Relaxed structures from a DFT study of the etch step HF(g) → F (on 1 Ga) + H (on 1 O) (HF splitting its H-F bond, starting over Ga and O) on fluorinated β-Ga2O3(010), with 2.9 terminal F and 8.7 bridging F per nm²

They can include metastable forms, forms that only their symmetry keeps from distorting, and reference structures, such as a clean host or a free molecule. Many lattices were held, and may come from another functional. Learned potentials proposed many of the starting structures, and made any amorphous part.

A slab (33 F, 48 Ga, 1 H and 56 O atoms), relaxed in r2SCAN+rVV10 with the first 48 atoms held:
138
Lattice="11.595 0 0 -2.9132 11.8541 0 0 0 25" pbc="T T F"
F 0.421 1.846 6.002
F 6.207 1.847 6.006
F 2.45 10.017 6.001
F 8.243 10.016 6
F 1.438 5.93 6.186
F 7.235 5.929 6.186
F 4.337 5.929 6.371
F 10.134 5.93 6.371
Ga 0.072 5.023 7.224
Ga 5.868 5.022 7.224
Ga 2.802 6.839 7.224
Ga 8.6 6.838 7.224
F 1.545 0.019 7.572
F 7.342 0.02 7.572
Ga 1.18 1.976 7.566
Ga 6.975 1.976 7.567
O 1.456 3.825 7.609
F 4.438 3.794 7.647
O 7.253 3.825 7.608
F 10.237 3.793 7.646
O 1.418 8.035 7.608
O 7.216 8.034 7.609
F -1.565 8.067 7.646
F 4.232 8.066 7.645
Ga 1.692 9.885 7.566
Ga 7.489 9.884 7.566
F 1.327 11.842 7.574
F 7.126 11.844 7.573
O 0.003 5.939 8.832
O 2.871 5.923 8.832
O 5.801 5.938 8.832
O 8.669 5.922 8.832
O 2.711 2.022 8.922
O 8.508 2.022 8.923
Ga 2.882 4.02 8.894
Ga 8.68 4.019 8.893
Ga -0.009 7.841 8.893
Ga 5.79 7.84 8.894
O 0.161 9.838 8.921
O 5.959 9.839 8.92
Ga 4.268 1.071 9.055
Ga 10.066 1.071 9.054
O 0.104 1.823 9.086
O 5.9 1.823 9.087
O 2.77 10.037 9.085
O 8.567 10.038 9.085
Ga -1.396 10.79 9.053
Ga 4.402 10.79 9.053
Ga -0.038 4.848 10.331
Ga 5.766 4.852 10.334
Ga 2.911 7.001 10.345
Ga 8.704 7.022 10.313
O 9.961 3.945 10.376
O 4.155 3.973 10.387
O -1.283 7.904 10.372
O 4.514 7.892 10.391
O 7.336 3.839 10.475
O 1.543 3.855 10.483
O 1.334 8.013 10.474
O 7.126 8.012 10.475
O 4.264 0.061 10.6
O 10.058 0.061 10.593
Ga 1.343 1.864 10.57
Ga 7.129 1.853 10.572
Ga 1.537 10.004 10.572
Ga 7.321 9.999 10.563
O -1.385 11.803 10.594
O 4.399 11.796 10.597
O 8.614 5.966 11.837
Ga 2.988 4.091 11.916
Ga 8.786 4.057 11.896
O 0.062 5.872 11.881
O 5.871 5.866 11.883
O 2.809 6.007 11.912
Ga -0.097 7.787 11.886
Ga 5.668 7.782 11.936
O 2.785 2.095 12.008
O 8.579 2.076 12.002
O 0.086 9.78 12.013
O 5.874 9.779 11.991
Ga 10.16 1.082 12.139
O 0.17 1.969 12.094
O 5.958 1.959 12.1
O 2.701 9.873 12.1
O 8.495 9.9 12.08
Ga -1.496 10.78 12.139
Ga 4.299 10.775 12.146
Ga 4.351 1.074 12.155
O -1.379 7.771 13.322
O 4.221 4.117 13.402
O 10.032 4.098 13.381
Ga 0.057 4.886 13.434
Ga 5.856 4.873 13.432
Ga 8.596 6.987 13.354
O 7.414 3.902 13.547
Ga 2.843 7.021 13.471
O 4.497 7.718 13.458
O 7.057 7.947 13.508
O 1.469 0.013 13.64
O 7.245 0.001 13.649
Ga 1.439 1.923 13.583
Ga 7.235 1.905 13.583
O 1.605 3.92 13.574
O 1.24 7.936 13.56
Ga 1.416 9.922 13.591
Ga 7.208 9.946 13.557
O 7.21 11.851 13.635
O 1.397 11.829 13.65
F -0.117 2.13 14.843
F 5.682 2.138 14.837
F 8.593 5.899 14.843
F 2.957 9.706 14.831
F 8.779 9.744 14.79
O 2.864 2.105 14.88
O 8.657 2.1 14.884
Ga 8.943 3.945 14.897
Ga 3.148 3.958 14.927
F 2.726 5.897 14.936
F 0.015 5.997 14.946
Ga -0.38 7.907 14.876
O -0.009 9.718 14.944
O 5.813 9.751 14.869
F 5.918 5.916 14.95
Ga 5.645 7.883 15.015
Ga 4.256 0.904 15.259
Ga 10.041 0.893 15.256
Ga 4.407 10.915 15.253
Ga -1.396 10.963 15.256
F 2.87 11.842 16.115
F 8.67 11.847 16.127
F -1.576 7.789 16.24
F 2.885 -0.001 16.309
H 8.395 7.777 16.295
F 5.766 11.846 16.307
F 4.567 7.808 16.41
F 7.434 7.833 16.355
F 3.926 4.076 16.495
F 9.711 4.132 16.466

A slab (33 F, 48 Ga, 1 H and 56 O atoms), relaxed in r2SCAN+rVV10 with the first 48 atoms held:
138
Lattice="11.595 0 0 -2.9132 11.8541 0 0 0 25" pbc="T T F"
F 0.421 1.846 6.002
F 6.207 1.847 6.006
F 2.45 10.017 6.001
F 8.243 10.016 6
F 1.438 5.93 6.186
F 7.235 5.929 6.186
F 4.337 5.929 6.371
F 10.134 5.93 6.371
Ga 0.072 5.023 7.224
Ga 5.868 5.022 7.224
Ga 2.802 6.839 7.224
Ga 8.6 6.838 7.224
F 1.545 0.019 7.572
F 7.342 0.02 7.572
Ga 1.18 1.976 7.566
Ga 6.975 1.976 7.567
O 1.456 3.825 7.609
F 4.438 3.794 7.647
O 7.253 3.825 7.608
F 10.237 3.793 7.646
O 1.418 8.035 7.608
O 7.216 8.034 7.609
F -1.565 8.067 7.646
F 4.232 8.066 7.645
Ga 1.692 9.885 7.566
Ga 7.489 9.884 7.566
F 1.327 11.842 7.574
F 7.126 11.844 7.573
O 0.003 5.939 8.832
O 2.871 5.923 8.832
O 5.801 5.938 8.832
O 8.669 5.922 8.832
O 2.711 2.022 8.922
O 8.508 2.022 8.923
Ga 2.882 4.02 8.894
Ga 8.68 4.019 8.893
Ga -0.009 7.841 8.893
Ga 5.79 7.84 8.894
O 0.161 9.838 8.921
O 5.959 9.839 8.92
Ga 4.268 1.071 9.055
Ga 10.066 1.071 9.054
O 0.104 1.823 9.086
O 5.9 1.823 9.087
O 2.77 10.037 9.085
O 8.567 10.038 9.085
Ga -1.396 10.79 9.053
Ga 4.402 10.79 9.053
Ga 5.762 4.844 10.325
Ga -0.04 4.852 10.328
Ga 8.706 7.008 10.337
O 4.15 3.968 10.384
O 9.958 3.954 10.376
Ga 2.92 7.006 10.351
O -1.283 7.897 10.383
O 4.529 7.896 10.407
O 7.341 3.844 10.475
O 1.538 3.856 10.478
O 1.336 8.009 10.478
O 7.13 8.013 10.472
O 10.054 0.047 10.588
O 4.27 0.058 10.597
Ga 1.34 1.864 10.565
Ga 7.144 1.857 10.564
Ga 1.535 9.995 10.565
Ga 7.328 9.99 10.555
O -1.38 11.806 10.586
O 4.405 11.795 10.597
Ga 2.97 4.095 11.909
Ga 8.792 4.069 11.903
O 5.87 5.849 11.879
O 0.072 5.875 11.872
O 2.831 6.019 11.924
O 8.624 5.983 11.884
Ga -0.11 7.781 11.908
O 2.775 2.081 11.988
O 8.587 2.065 11.996
Ga 5.708 7.767 11.952
O 0.091 9.775 11.996
O 5.885 9.788 12.039
Ga 10.154 1.05 12.145
Ga 4.356 1.095 12.137
O 0.155 1.949 12.082
O 5.969 1.966 12.086
O 2.703 9.884 12.095
O 8.529 9.896 12.055
Ga -1.473 10.795 12.134
Ga 4.3 10.775 12.141
O 4.219 4.055 13.37
O 10.037 4.084 13.376
Ga 5.852 4.81 13.392
Ga 0.063 4.874 13.416
Ga 8.622 6.994 13.435
O -1.33 7.741 13.407
O 1.611 3.903 13.524
O 7.432 3.894 13.533
Ga 2.875 7.039 13.486
O 4.536 7.736 13.475
O 7.074 7.958 13.472
Ga 7.272 9.898 13.518
O 1.437 0.014 13.64
O 4.315 0.014 13.641
O 7.259 0.005 13.648
Ga 1.43 1.922 13.56
Ga 7.246 1.917 13.564
O 1.281 7.957 13.579
Ga 1.403 9.96 13.565
O 7.188 11.806 13.649
F -0.119 2.128 14.82
F 5.684 2.128 14.819
F 8.755 9.725 14.824
F 2.953 9.794 14.812
O 2.824 2.111 14.883
O 8.654 2.096 14.88
Ga 3.151 3.953 14.907
Ga 8.969 3.951 14.908
F 0.077 5.929 14.918
F 2.735 5.854 14.902
F 8.584 5.877 14.903
Ga -0.236 7.901 14.927
O -0.014 9.768 14.858
F 5.824 5.778 14.952
O 5.79 9.78 15.011
Ga 5.549 7.699 15.123
Ga 10.045 0.915 15.246
Ga 4.211 0.933 15.254
Ga -1.403 10.951 15.252
Ga 4.297 11.03 15.291
H 6.325 9.718 15.833
F 8.613 11.84 16.122
F 5.72 0.042 16.171
F 4.107 7.825 16.166
F 6.952 7.922 16.22
F 2.847 0.012 16.309
F 8.62 0.004 16.325
F 3.96 4.028 16.465
F 9.785 4.029 16.46
F -0.919 7.782 16.533

A slab (33 F, 48 Ga, 1 H and 56 O atoms), relaxed in r2SCAN+rVV10 with the first 48 atoms held:
138
Lattice="11.595 0 0 -2.9132 11.8541 0 0 0 25" pbc="T T F"
F 0.421 1.846 6.002
F 6.207 1.847 6.006
F 2.45 10.017 6.001
F 8.243 10.016 6
F 1.438 5.93 6.186
F 7.235 5.929 6.186
F 4.337 5.929 6.371
F 10.134 5.93 6.371
Ga 0.072 5.023 7.224
Ga 5.868 5.022 7.224
Ga 2.802 6.839 7.224
Ga 8.6 6.838 7.224
F 1.545 0.019 7.572
F 7.342 0.02 7.572
Ga 1.18 1.976 7.566
Ga 6.975 1.976 7.567
O 1.456 3.825 7.609
F 4.438 3.794 7.647
O 7.253 3.825 7.608
F 10.237 3.793 7.646
O 1.418 8.035 7.608
O 7.216 8.034 7.609
F -1.565 8.067 7.646
F 4.232 8.066 7.645
Ga 1.692 9.885 7.566
Ga 7.489 9.884 7.566
F 1.327 11.842 7.574
F 7.126 11.844 7.573
O 0.003 5.939 8.832
O 2.871 5.923 8.832
O 5.801 5.938 8.832
O 8.669 5.922 8.832
O 2.711 2.022 8.922
O 8.508 2.022 8.923
Ga 2.882 4.02 8.894
Ga 8.68 4.019 8.893
Ga -0.009 7.841 8.893
Ga 5.79 7.84 8.894
O 0.161 9.838 8.921
O 5.959 9.839 8.92
Ga 4.268 1.071 9.055
Ga 10.066 1.071 9.054
O 0.104 1.823 9.086
O 5.9 1.823 9.087
O 2.77 10.037 9.085
O 8.567 10.038 9.085
Ga -1.396 10.79 9.053
Ga 4.402 10.79 9.053
Ga -0.037 4.846 10.324
Ga 5.767 4.844 10.323
Ga 2.905 7.013 10.33
Ga 8.71 7.012 10.329
O 4.161 3.96 10.375
O 9.957 3.957 10.378
O -1.284 7.907 10.38
O 4.511 7.899 10.382
O 1.542 3.846 10.473
O 7.338 3.841 10.475
O 1.335 8.022 10.479
O 7.129 8.007 10.473
O 4.265 0.074 10.616
O 10.065 0.056 10.594
Ga 7.13 1.849 10.574
Ga 1.343 1.854 10.57
Ga 1.532 10.015 10.576
Ga 7.329 9.997 10.568
O -1.393 11.796 10.595
O 4.41 11.792 10.596
Ga 2.985 4.07 11.887
Ga 8.78 4.063 11.9
O 0.065 5.884 11.86
O 5.863 5.863 11.872
O 2.81 5.987 11.879
O 8.607 5.981 11.87
Ga -0.107 7.801 11.905
Ga 5.687 7.776 11.901
O 2.788 2.082 12.008
O 8.585 2.075 11.995
O 0.09 9.786 12.01
O 5.886 9.763 12.001
Ga 10.16 1.075 12.143
O 0.168 1.97 12.09
O 5.966 1.959 12.099
O 2.693 9.911 12.108
O 8.502 9.871 12.09
Ga -1.495 10.772 12.141
Ga 4.313 10.771 12.145
Ga 4.361 1.067 12.201
O 4.226 4.109 13.381
O 10.025 4.109 13.378
Ga 5.869 4.848 13.405
Ga 0.047 4.887 13.4
Ga 2.81 7.002 13.418
Ga 8.613 6.977 13.417
O -1.349 7.734 13.385
O 4.452 7.732 13.388
O 1.606 3.931 13.521
O 7.432 3.909 13.539
O 1.453 0.003 13.635
Ga 1.44 1.906 13.577
Ga 7.246 1.896 13.582
O 1.252 7.944 13.552
O 7.05 7.925 13.552
Ga 7.227 9.93 13.578
Ga 1.433 9.974 13.612
O 4.368 11.846 13.642
O 7.221 11.836 13.635
O 4.328 0.031 13.742
F -0.109 2.145 14.825
F 5.721 2.157 14.803
Ga 3.091 3.968 14.844
F 2.995 9.673 14.816
F 8.78 9.699 14.83
O 2.835 2.136 14.887
O 8.673 2.099 14.871
Ga 8.959 3.945 14.907
F 0.108 5.937 14.915
F 2.805 5.897 14.929
F 5.877 5.909 14.917
F 8.58 5.904 14.917
Ga -0.28 7.897 14.912
Ga 5.528 7.882 14.912
O 0.004 9.74 14.88
O 5.817 9.729 14.887
Ga -1.391 10.94 15.25
Ga 10.06 0.897 15.253
Ga 4.429 10.927 15.26
Ga 4.268 0.96 15.406
F 2.969 11.795 16.124
F 8.664 11.849 16.108
F -0.095 11.837 16.312
F 5.813 11.84 16.303
F 3.876 4.097 16.505
F 9.74 4.084 16.473
F -1.062 7.746 16.476
F 4.75 7.721 16.477
H 4.207 2.929 16.927
F 4.456 1.932 17.1

A slab (33 F, 48 Ga, 1 H and 56 O atoms), relaxed in r2SCAN+rVV10 with the first 48 atoms held:
138
Lattice="11.595 0 0 -2.9132 11.8541 0 0 0 25" pbc="T T F"
F 0.421 1.846 6.002
F 6.207 1.847 6.006
F 2.45 10.017 6.001
F 8.243 10.016 6
F 1.438 5.93 6.186
F 7.235 5.929 6.186
F 4.337 5.929 6.371
F 10.134 5.93 6.371
Ga 0.072 5.023 7.224
Ga 5.868 5.022 7.224
Ga 2.802 6.839 7.224
Ga 8.6 6.838 7.224
F 1.545 0.019 7.572
F 7.342 0.02 7.572
Ga 1.18 1.976 7.566
Ga 6.975 1.976 7.567
O 1.456 3.825 7.609
F 4.438 3.794 7.647
O 7.253 3.825 7.608
F 10.237 3.793 7.646
O 1.418 8.035 7.608
O 7.216 8.034 7.609
F -1.565 8.067 7.646
F 4.232 8.066 7.645
Ga 1.692 9.885 7.566
Ga 7.489 9.884 7.566
F 1.327 11.842 7.574
F 7.126 11.844 7.573
O 0.003 5.939 8.832
O 2.871 5.923 8.832
O 5.801 5.938 8.832
O 8.669 5.922 8.832
O 2.711 2.022 8.922
O 8.508 2.022 8.923
Ga 2.882 4.02 8.894
Ga 8.68 4.019 8.893
Ga -0.009 7.841 8.893
Ga 5.79 7.84 8.894
O 0.161 9.838 8.921
O 5.959 9.839 8.92
Ga 4.268 1.071 9.055
Ga 10.066 1.071 9.054
O 0.104 1.823 9.086
O 5.9 1.823 9.087
O 2.77 10.037 9.085
O 8.567 10.038 9.085
Ga -1.396 10.79 9.053
Ga 4.402 10.79 9.053
Ga -0.037 4.842 10.323
Ga 5.76 4.844 10.332
Ga 2.911 7.015 10.324
Ga 8.722 7.012 10.327
O 4.151 3.955 10.401
O 9.953 3.96 10.379
O -1.279 7.918 10.379
O 4.521 7.893 10.384
O 1.547 3.845 10.481
O 7.334 3.842 10.47
O 1.344 8.031 10.475
O 7.133 7.996 10.469
O 4.262 0.091 10.633
O 10.064 0.05 10.586
Ga 1.347 1.864 10.557
Ga 7.124 1.851 10.572
Ga 1.532 10.027 10.577
Ga 7.329 9.992 10.564
O -1.389 11.812 10.586
O 4.411 11.794 10.595
O 0.07 5.899 11.843
Ga 2.982 4.083 11.927
Ga 8.768 4.071 11.9
O 5.827 5.828 11.905
O 2.828 5.999 11.88
O 8.598 5.983 11.862
Ga -0.097 7.817 11.904
Ga 5.715 7.759 11.898
O 8.582 2.077 11.985
O 0.093 9.809 12.003
O 5.906 9.767 11.986
Ga 10.145 1.066 12.131
O 0.141 1.983 12.054
O 5.966 1.968 12.1
O 2.783 2.084 12.065
O 2.691 9.938 12.108
O 8.519 9.87 12.074
Ga -1.49 10.786 12.13
Ga 4.33 10.764 12.141
Ga 4.37 1.069 12.234
O 10.017 4.13 13.373
Ga 5.827 4.796 13.44
Ga 0.026 4.93 13.395
Ga 8.623 6.963 13.419
Ga 2.833 7.093 13.366
O -1.34 7.72 13.381
O 4.483 7.796 13.362
Ga 1.374 1.917 13.523
O 1.575 3.949 13.501
O 7.429 3.91 13.533
O 4.159 4.083 13.511
O 7.068 7.918 13.532
O 1.247 7.974 13.51
O 1.457 0.019 13.621
Ga 7.277 1.887 13.572
Ga 7.254 9.93 13.561
Ga 1.444 9.996 13.622
O 4.397 11.834 13.638
O 7.245 11.84 13.627
O 4.345 0.064 13.81
F 5.792 2.143 14.775
F -0.092 2.16 14.816
F 3.017 9.671 14.787
F 8.799 9.7 14.811
O 8.702 2.099 14.854
Ga 8.961 3.946 14.913
Ga 2.92 4.122 14.924
F 5.867 5.91 14.914
F 8.573 5.899 14.924
F 0.155 5.965 14.911
F 2.886 6.071 14.894
Ga -0.275 7.903 14.912
Ga 5.556 7.876 14.9
O 0.02 9.742 14.876
O 5.876 9.72 14.88
O 2.737 2.142 14.96
Ga -1.384 10.935 15.236
Ga 10.079 0.898 15.253
Ga 4.502 10.899 15.254
Ga 4.457 0.907 15.518
H 2.358 2.049 15.858
F 11.587 0.01 16.092
F 3.108 11.72 16.181
F 2.752 0.001 16.294
F 5.871 11.832 16.301
F 9.801 4.077 16.445
F -1.12 7.763 16.441
F 4.803 7.763 16.478
F 2.478 4.171 16.609
F 4.405 1.872 16.984
